Relaxed structures: amorphous Hf58Ti34Sr8 oxide

A learned potential made each cell by melting and quenching, and DFT then relaxed it at 0 K.

A cell of the glass, with its volume free (Hf20O67Sr3Ti12), relaxed in r2SCAN+rVV10:
102
Lattice="10.8539 0 0 0 10.8539 0 0 0 10.8539" pbc="T T T"
Hf 10.675 7.974 0
O 1.683 4.594 0.289
O 10.647 5.964 0.261
O 2.604 7.746 0.305
Ti 10.707 0.148 0.508
O 5.52 7.56 0.514
O 5.139 3.381 0.646
Hf 8.67 5.65 0.597
O 9.146 3.546 0.655
O 6.317 10.691 0.879
Ti 2.615 5.927 1.04
O 8.978 7.992 1.049
Hf 7.093 8.675 1.084
O 0.777 9.391 1.083
O 1.131 1.274 1.19
Hf 5.555 5.36 1.251
O 9.316 0.127 1.61
Hf 5.961 1.703 1.57
O 4.031 1.09 1.668
O 7.165 6.411 1.934
Ti 2.453 8.707 1.988
Sr 0.022 3.564 2.271
O 3.808 5.53 2.438
O 9.456 5.481 2.448
Ti 2.498 1.174 2.581
O 1.762 7.157 2.579
O 2.309 3.039 2.716
O 6.554 4.109 2.882
O 7.136 9.443 2.986
O 2.189 10.19 2.963
O 4.062 8.268 3.087
O 7.074 1.476 3.247
Hf 8.687 10.824 3.54
Hf 8.011 5.396 3.726
O 10.458 1.092 3.911
O 4.648 2.683 4.076
O 9.328 3.526 4.177
Hf 3.088 6.713 4.256
Hf 5.707 8.721 4.322
Ti 6.385 2.88 4.425
O 1.454 5.18 4.4
O 7.223 7.146 4.442
O 2.621 1.293 4.482
O 9.545 9.303 4.54
Hf 2.737 3.535 4.645
O 5.088 10.557 4.976
O 9.571 6.143 5.141
Sr 1.036 10.143 5.093
Ti 9.912 2.196 5.285
O 8.406 0.996 5.43
O 3.853 5.131 5.38
O 1.938 7.79 5.442
O 7.094 4.324 5.47
O 4.697 7.455 5.528
Ti 4.105 1.15 5.63
O 0.904 3.056 5.606
Ti 0.023 4.922 5.663
Hf 8.639 7.909 5.682
O 7.062 9.24 5.787
O 5.906 1.932 6.042
Hf 6.819 0.209 6.517
O 3.329 2.724 6.513
O 9.612 3.742 6.615
O 2.891 0.229 6.753
O 10.763 1.043 6.925
Hf 4.853 6.018 7.005
O 7.71 6.485 7.145
O 0.647 5.7 7.17
O 0.365 9.213 7.248
Hf 7.922 4.495 7.345
Hf 1.676 1.981 7.434
Hf 1.582 7.644 7.421
O 8.767 8.787 7.585
O 5.316 10.704 7.809
O 5.768 4.53 8.063
O 3.288 6.414 8.085
Hf 9.876 10.481 8.139
O 7.89 0.323 8.232
O 5.692 7.413 8.416
O 2.897 8.826 8.435
Ti 3.512 10.518 8.549
O 7.553 2.924 8.562
Ti 7.598 7.766 8.64
O 1.461 3.445 8.723
O 2.19 0.811 9.096
O 9.486 4.405 9.126
O 0.708 7.156 9.188
Hf 0.494 5.105 9.321
O 4.981 1.848 9.417
Ti 6.002 3.373 9.598
Hf 6.317 0.141 9.677
O 8.654 6.896 9.719
O 10.057 1.31 9.82
Hf 4.196 7.699 9.765
O 7.256 9.169 9.906
O 10.277 9.71 9.9
Ti 8.877 2.703 9.981
O 4.519 9.826 10
O 6.905 4.862 10.589
O 7.18 1.923 10.697
Sr 2.889 2.577 10.659
O 4.019 5.716 10.673

A cell of the glass, with its volume free (Hf20O65Sr3Ti11), relaxed in r2SCAN+rVV10:
99
Lattice="10.6533 0 0 0 10.6533 0 0 0 10.6533" pbc="T T T"
O 1.785 7.219 0.15
Hf 4.867 10.302 0.27
Hf 2.61 5.436 0.363
Ti 7.69 8.786 0.504
O 9.442 3.107 0.612
O 5.51 8.206 0.588
O 4.766 1.568 0.825
O 7.349 1.687 0.935
O 3.857 3.786 0.853
O 4.242 6.134 1.439
O 3.365 9.304 1.414
O 0.94 10.119 1.425
O 9.703 5.987 1.683
Sr 9.579 0.761 1.831
Hf 10.621 4.309 1.771
Ti 4.476 7.829 2.057
O 5.93 10.136 2.198
O 6.499 4.324 2.335
O 1.8 5.119 2.305
O 8.062 8.451 2.341
Ti 4.74 4.373 2.386
Hf 5.931 1.482 2.554
Hf 1.896 9.707 3.189
Hf 9.344 7.225 3.329
O 5.72 7.422 3.313
O 2.781 7.793 3.268
O 9.882 3.233 3.37
O 3.366 0.393 3.452
O 4.629 2.834 3.454
O 0.1 8.67 3.715
O 7.413 2.274 3.787
O 8.316 10.542 3.849
O 7.782 6.116 3.946
O 0.427 0.48 4.008
Hf 8.003 4.159 3.982
O 4.1 5.25 3.968
Hf 2.089 6.14 4.106
Hf 6.759 9.169 4.116
O 1.954 2.82 4.307
O 0.017 5.76 4.254
O 5.797 0.574 4.452
Ti 5.798 6.139 4.798
Hf 0.201 2.298 4.938
Ti 9.768 9.944 4.924
O 8.658 8.307 5.049
O 4.82 9.032 4.959
Ti 3.993 0.055 5.089
Hf 3.639 3.363 5.235
O 6.418 4.469 5.334
O 2.364 9.632 5.338
Ti 7.474 1.167 5.383
O 2.226 4.853 5.722
O 6.526 7.582 5.715
O 9.321 1.156 5.774
O 8.981 4.173 5.829
O 1.384 7.061 5.955
O 4.404 6.51 6.06
O 7.158 10.13 6.143
O 3.6 1.58 6.19
Hf 0.091 5.333 6.345
Ti 4.802 8.282 6.736
O 10.346 9.64 6.654
O 6.849 2.122 6.785
O 0.534 3.154 6.783
Ti 7.96 7.646 7.025
Hf 1.53 8.81 6.972
O 4.244 4.037 7.093
O 9.584 6.737 7.191
O 4.551 10.177 7.172
Hf 7.545 4.001 7.373
Hf 3.103 5.655 7.448
O 1.749 0.155 7.632
O 7.222 5.932 7.68
O 3.214 7.803 7.81
Ti 3.297 0.827 8.007
O 6.056 8.3 8.028
O 1.163 5.279 8.141
O 8.326 9.079 8.128
Hf 6.552 10.517 8.089
O 9.175 3.754 8.617
Hf 9.811 10.358 8.732
Hf 0.576 3.133 8.813
O 8.146 1.071 8.879
O 5.133 1.185 8.966
O 2.732 2.453 8.951
O 0.611 8.848 8.977
O 0.078 1.35 9.445
O 6.565 3.59 9.419
O 3.792 5.168 9.37
Sr 5.964 6.338 9.749
Sr 10.154 6.579 9.676
O 3.261 10.21 9.656
Hf 4.547 2.957 9.774
O 6.615 9.963 10.031
Ti 8.063 2.503 10.151
O 8.007 7.27 10.404
O 0.963 4.309 10.572
Hf 1.821 9.199 10.597
O 9.212 9.746 10.623

A cell of the glass, with its volume free (Hf20O66Sr2Ti12), relaxed in r2SCAN+rVV10:
100
Lattice="10.6078 0 0 0 10.6078 0 0 0 10.6078" pbc="T T T"
Sr 1.206 4.517 0.006
O 9.288 8.445 0.017
O 10.182 0.26 0.136
O 8.411 2.961 0.214
Ti 8.452 6.796 0.347
Hf 5.973 9.375 0.397
O 5.908 2.509 0.617
O 10.099 6.098 0.808
O 2.37 9.175 0.919
Hf 4.286 5.998 1.025
O 0.667 2.361 1.071
O 2.33 6.207 1.266
Hf 0.84 7.601 1.333
Ti 4.539 2.118 1.544
O 4.915 7.93 1.571
Hf 8.886 10.162 1.581
O 4.996 0.042 1.737
O 2.751 1.074 1.726
O 3.691 3.884 1.729
O 7.578 6.536 2.048
O 7.834 1.141 2.366
O 10.062 8.734 2.42
O 7.076 9.251 2.411
Hf 3.337 9.683 2.694
Hf 1.331 1.786 3.04
O 4.88 5.788 2.98
O 5.403 2.127 3.248
Ti 6.385 0.373 3.307
O 10.13 0.578 3.282
Hf 6.049 7.51 3.335
O 1.714 8.058 3.261
O 8.014 3.736 3.424
Ti 8.34 5.471 3.43
Ti 3.751 4.364 3.628
O 10.055 5.951 3.556
O 1.922 10.601 3.785
O 0.039 3.087 3.914
O 4.155 8.286 4.012
Hf 8.796 2.014 4.054
O 2.917 2.638 4.084
O 2.32 5.366 4.191
Hf 0.247 9.371 4.189
O 4.689 0.026 4.378
O 7.011 6.065 4.595
O 7.424 0.586 4.778
Hf 0.348 4.842 5.004
Ti 2.456 7.212 4.95
O 6.556 8.582 5.008
O 4.717 4.192 5.184
Hf 4.608 1.908 5.333
O 9.363 8.714 5.28
O 1.587 8.797 5.671
O 6.472 2.62 5.834
O 9.149 4.868 5.909
Hf 4.8 9.038 5.971
O 9.125 1.986 6.083
O 1.152 6.417 6.125
O 3.845 7.078 6.057
Hf 6.576 4.614 6.186
O 0.865 0.658 6.336
O 1.043 3.636 6.482
Hf 7.928 8.18 6.531
O 5.664 0.356 6.755
O 3.442 10.307 6.853
O 3.733 2.33 7.101
Sr 3.062 4.784 7.135
Hf 7.442 1.325 7.152
O 7.388 6.269 7.222
Ti 1.678 9.916 7.182
Hf 0.102 2.188 7.35
O 5.848 8.208 7.505
O 8.036 9.841 7.677
O 7.686 3.651 7.786
O 5.356 4.907 7.765
O 9.483 7.277 7.771
Hf 9.178 5.182 7.936
O 2.429 8.153 7.938
Ti 0.708 7.314 8.092
O 0.1 9.411 8.251
Hf 4.36 0.887 8.376
O 0.684 5.585 8.496
O 9.146 1.195 8.635
O 6.175 1.828 8.734
Hf 5.933 6.601 8.764
O 9.998 3.573 8.923
O 2.352 10.421 9.094
O 1.117 1.978 9.18
Ti 9.22 9.906 9.179
O 7.968 5.514 9.637
O 4.652 9.726 9.59
Hf 6.792 3.546 9.748
O 4.062 7.043 9.723
Ti 2.926 8.571 9.679
O 1.224 7.674 9.935
O 3.599 1.865 10.13
Ti 9.849 2.17 10.228
O 6.817 7.683 10.252
O 5.548 5.055 10.386
Ti 2.019 1.041 10.487
O 7.644 10.333 10.528

A cell of the glass, with its volume free (Hf20O67Sr3Ti12), relaxed in r2SCAN+rVV10:
102
Lattice="10.8656 0 0 0 10.8656 0 0 0 10.8656" pbc="T T T"
O 7.919 9.188 0.055
O 5.641 8.299 0.211
Hf 4.989 10.335 0.207
O 10.269 0.057 0.256
O 5.73 5.898 0.315
Ti 4.107 7.124 0.514
Ti 9.595 9.231 0.703
O 0.682 2.23 0.775
O 6.432 3.263 0.848
O 3.062 8.655 0.815
O 8.509 5.331 0.868
Hf 7.316 7.104 0.922
Ti 4.801 4.215 1.042
O 0.756 5.562 1.06
O 8.873 2.619 1.4
O 3.764 2.78 1.412
O 9.409 7.475 1.54
O 3.59 5.746 1.723
O 1.63 10.743 1.778
Hf 2.164 1.926 2.119
O 4.579 10.347 2.146
Hf 9.898 1.025 2.162
O 9.574 9.837 2.483
Hf 7.318 2.837 2.743
O 7.107 8.035 2.695
Hf 1.728 5.596 2.774
O 6.229 4.702 2.891
Hf 2.828 9.561 2.941
O 1.775 7.739 3.035
O 5.668 1.831 3.295
O 2.03 3.626 3.297
O 8.287 1.105 3.399
O 0.301 1.645 3.503
Hf 8.969 8.058 3.506
O 10.731 5.228 3.694
O 2.998 1.129 3.903
Sr 6.347 10.202 3.855
O 4.249 8.716 4.209
O 8.216 3.737 4.36
O 8.239 6.309 4.443
Ti 4.496 2.034 4.638
Ti 6.671 5.269 4.554
O 2.468 6.098 4.789
O 10.518 7.645 4.76
O 1.673 9.647 4.763
Ti 9.583 4.914 4.945
Ti 1.509 7.838 4.983
Hf 1.317 2.447 5.076
O 5.249 6.321 5.07
O 8.565 9.27 5.078
O 5.364 3.736 5.171
Sr 9.249 0.851 5.776
O 3.101 2.998 5.793
Ti 4.613 7.982 5.799
O 5.53 1.167 5.87
O 10.748 3.606 5.941
Hf 3.724 4.984 5.969
O 0.928 0.988 6.278
Ti 9.679 8.405 6.423
O 5.721 9.289 6.38
O 7.172 4.886 6.507
O 2.928 8.404 6.47
O 9.685 5.777 6.748
O 0.723 7.919 6.872
Hf 6.293 3.082 6.988
O 10.253 9.943 7.088
Hf 1.492 10.075 7.124
O 2.031 5.169 7.209
O 3.345 0.189 7.329
O 7.919 2.077 7.343
O 4.145 6.496 7.323
Ti 5.057 10.754 7.425
O 8.293 7.867 7.517
O 4.611 4.086 7.697
Hf 0.227 4.665 7.823
Hf 8.063 5.849 8.076
Hf 2.3 7.117 8.118
O 7.772 10.406 8.294
O 5.596 1.544 8.361
O 6.239 6.816 8.551
O 0.838 3.051 8.785
Sr 3.209 2.291 8.916
O 2.182 8.968 8.895
O 1.006 0.303 9.033
O 6.827 4.301 9.018
Ti 5.026 5.428 8.973
O 5.286 9.712 8.975
Ti 7.342 1.065 9.05
O 0.67 6.264 9.086
Hf 7.089 8.639 9.056
O 9.468 4.777 9.3
O 8.825 2.065 9.716
O 3.566 6.626 9.745
Hf 10.78 1.718 9.895
O 8.334 7.052 9.896
O 4.249 4.16 10.181
O 3.3 0.331 10.505
Hf 1.669 9.929 10.589
O 6.539 0.657 10.676
Hf 8.056 3.763 10.652
O 0.15 8.4 10.711
Hf 10.304 6.333 10.75

A cell of the glass, with its volume free (Hf20O67Sr3Ti12), relaxed in r2SCAN+rVV10:
102
Lattice="10.894 0 0 0 10.894 0 0 0 10.894" pbc="T T T"
O 0.414 3.354 0.171
Ti 0.184 9.061 0.255
Hf 0.501 5.375 0.389
O 9.303 5.649 0.412
O 4.265 0.446 0.492
O 4.385 6.57 0.573
O 9.312 8.212 0.638
O 1.691 1.076 0.77
O 1.139 7.381 0.973
O 8.315 3.167 1.111
Ti 3.857 4.7 1.072
O 3.774 8.878 1.19
Hf 7.505 4.985 1.303
Hf 5.786 7.948 1.322
O 3.376 2.932 1.485
Hf 5.283 1.96 1.574
O 5.706 4.032 1.644
O 6.975 9.459 1.793
Hf 1.22 2.696 1.944
Hf 2.936 10.708 1.905
O 10.76 9.774 2.035
Hf 2.686 7.46 2.311
O 0.65 4.739 2.36
O 7.317 6.85 2.437
O 10.16 1.807 2.509
Hf 8.672 8.74 2.451
O 3.101 5.504 2.617
O 6.895 1.57 2.757
Ti 8.374 2.559 2.862
O 4.202 0.851 3.065
O 4.761 7.521 3.125
O 1.614 0.836 3.211
O 8.127 4.496 3.202
Ti 10.701 0.242 3.414
O 2.695 9.293 3.364
O 2.122 3.247 3.797
O 8.993 10.301 3.806
O 1.605 7.204 4.087
O 9.14 7.605 4.105
Hf 1.504 5.138 4.216
Hf 7.895 5.943 4.566
Hf 3.021 1.706 4.685
O 8.421 2.369 4.805
O 5.874 5.208 4.828
Ti 4.933 6.825 4.757
O 10.601 4.532 4.864
O 0.379 9.94 4.902
O 4.879 2.434 4.967
O 0.012 1.628 5.067
O 3.404 5.599 5.317
O 6.609 7.484 5.317
Hf 2.17 9.04 5.27
Sr 6.633 0.878 5.544
Hf 9.533 9.124 5.509
Ti 9.825 3.134 5.682
O 2.454 0.116 5.928
O 3.831 7.935 5.923
Hf 4.498 4.011 6.091
O 8.371 4.762 6.203
O 7.892 9.826 6.235
O 2.769 2.929 6.343
O 1.269 5.647 6.741
O 9.189 7.544 6.702
Hf 0.641 0.846 6.823
O 1.345 8.105 6.928
Ti 2.799 6.641 7.001
Hf 7.072 8.223 7.21
O 10.269 10.276 7.316
O 10.356 2.582 7.351
O 5.957 3.835 7.413
O 5.768 9.536 7.647
O 3.81 5.316 7.836
Hf 10.769 6.83 7.844
Ti 7.54 4.828 7.872
O 5.808 1.313 7.997
O 6.371 6.416 8.029
Sr 1.802 3.793 8.513
O 1.291 1.277 8.626
O 8.921 6.006 8.658
O 3.29 7.488 8.892
Ti 9.347 9.892 8.923
O 3.797 10.365 9.021
O 8.018 0.202 9.089
Ti 5.667 2.784 9.145
O 7.97 8.546 9.068
O 7.67 3.613 9.151
O 3.79 2.454 9.317
O 0.493 5.67 9.29
Hf 6.01 10.674 9.251
Hf 4.913 6.226 9.449
O 10.502 8.201 9.368
Hf 2.72 0.933 9.928
Sr 9.402 2.148 10.066
O 5.158 4.433 10.104
Ti 3.544 8.896 10.051
Ti 8.619 7.035 10.158
O 5.434 8.732 10.236
O 10.252 10.56 10.341
O 6.198 1.712 10.579
O 1.907 9.697 10.668
O 2.504 4.948 10.814
O 6.894 6.575 10.789

A cell of the glass, with its volume free (Hf20O65Sr3Ti11), relaxed in r2SCAN+rVV10:
99
Lattice="10.7863 0 0 0 10.7863 0 0 0 10.7863" pbc="T T T"
O 5.678 3.241 0.066
Hf 4.583 4.956 0.088
Ti 8.673 4.812 0.174
Hf 5.194 10.313 0.245
O 8.22 6.741 0.371
O 10.064 10.729 0.359
Hf 2.676 7.518 0.501
O 3.293 9.509 0.614
O 10.295 5.177 0.677
Sr 1.232 3.478 0.81
O 2.699 5.479 0.842
Hf 1.298 10.265 0.821
O 0.763 8.368 0.895
O 7.787 0.316 1.071
O 6.179 8.687 1.14
Hf 7.013 2.272 1.231
O 4.97 0.943 1.621
O 7.753 4.241 1.744
O 5.21 5.494 1.918
O 3.522 3.311 2.074
Ti 9.302 0.037 2.151
Sr 9.824 6.992 2.267
O 0.595 0.283 2.549
O 2.813 7.286 2.616
O 8.86 1.744 2.839
O 5.982 2.905 2.834
O 8.728 9.235 2.787
Ti 4.39 2.054 2.98
Hf 3.284 5.308 2.968
Hf 6.726 8.487 3.051
O 1.48 4.489 3.228
Hf 6.603 4.924 3.305
O 7.539 6.696 3.4
O 2.972 9.787 3.435
O 6.221 10.314 3.756
O 9.857 4.429 3.971
O 5.047 7.894 3.958
O 2.835 1.654 4.161
Ti 3.281 8.196 4.247
Ti 9.059 2.909 4.276
Hf 1.543 0.004 4.439
O 4.848 4.943 4.355
O 10.614 6.985 4.455
O 7.406 3.534 4.705
O 2.598 6.144 4.844
Hf 0.707 5.246 4.893
O 10.345 10.424 5.016
O 5.218 1.93 5.08
Ti 5.843 0.115 5.355
O 1.705 8.895 5.422
O 7.562 0.721 5.841
Hf 10.518 8.442 5.765
O 9.642 2.272 5.894
Ti 3.399 1.852 5.99
O 4.004 10.72 6.026
Hf 4.277 5.747 6.145
O 1.594 1.003 6.231
O 3.37 3.729 6.217
O 3.85 7.735 6.282
O 8.616 8.902 6.315
Hf 6.954 2.607 6.536
O 0.586 4.187 6.641
O 5.966 9.45 6.685
Hf 9.423 0.358 6.755
O 6.132 6.148 6.793
O 8.202 4.307 6.887
O 0.392 7.081 7.099
O 5.543 1.186 7.495
Hf 2.237 7.801 7.519
O 0.223 9.808 7.549
Ti 7.406 8.892 7.67
O 2.976 5.811 7.756
Ti 4.603 10.271 7.846
O 2.94 1.929 7.944
Hf 9.868 3.424 7.886
O 5.876 3.709 7.887
Hf 2.242 3.94 8.013
Ti 7.128 5.291 8.017
O 8.223 2.016 8.067
O 2.829 9.715 8.052
Ti 1.436 0.39 8.163
O 10.487 1.376 8.3
O 8.407 10.199 8.483
O 7.719 7.305 8.555
O 8.934 4.939 9.072
Hf 4.961 2.272 9.17
O 0.639 3.779 9.177
O 5.879 9.17 9.237
O 4.231 0.399 9.515
Sr 10.242 7.138 9.45
O 1.853 7.525 9.46
O 3.499 3.722 9.644
O 6.336 5.456 9.792
Hf 8.612 0.898 9.891
O 1.58 0.59 9.991
O 6.538 1.106 10.103
Hf 6.514 7.426 10.289
O 4.511 7.016 10.479
O 8.702 2.742 10.736
